Relaxed point defects in SiAlBeNi3 (Cmcm)

Each is one defect in a periodic cell, named by the atoms that it adds and removes. Nearby atoms may have rearranged, and its site needn't be the most stable one. Unless it was free, the lattice is the bulk crystal's, which may come from another functional.

One interstitial H atom (Al4Be4HNi12Si4), relaxed in r2SCAN with the lattice free:
25
Lattice="-1.9671 5.8836 -0.0158 -3.9331 0.0155 -5.5152 -3.9199 -0.0104 5.5059" pbc="T T T"
Si -3.922 1.91 -4.181
Be -5.913 3.97 -4.161
Ni -5.91 2.034 -2.795
Ni -4.018 3.721 -2.772
Ni -5.891 5.868 -2.796
Al -5.874 0.04 -1.389
Al -1.968 0.065 -1.403
Be -3.914 1.88 -1.399
Si -5.907 3.939 -1.396
Ni -3.897 3.827 -0.111
Ni -1.981 5.82 -0.062
Ni -3.915 0.02 -0.013
Ni -1.96 2.027 0.036
Ni -5.867 2.069 -0.016
Ni -7.832 3.805 -0.026
Si -3.928 1.999 1.318
Be -5.827 3.959 1.314
Al -7.873 5.848 1.315
Al -3.912 5.788 1.343
H -6.798 4.808 2.512
Ni -3.868 0.18 2.729
Ni -5.88 2.054 2.693
Ni -3.92 3.801 2.778
Si -5.835 3.865 4.144
Be -3.924 1.911 4.167
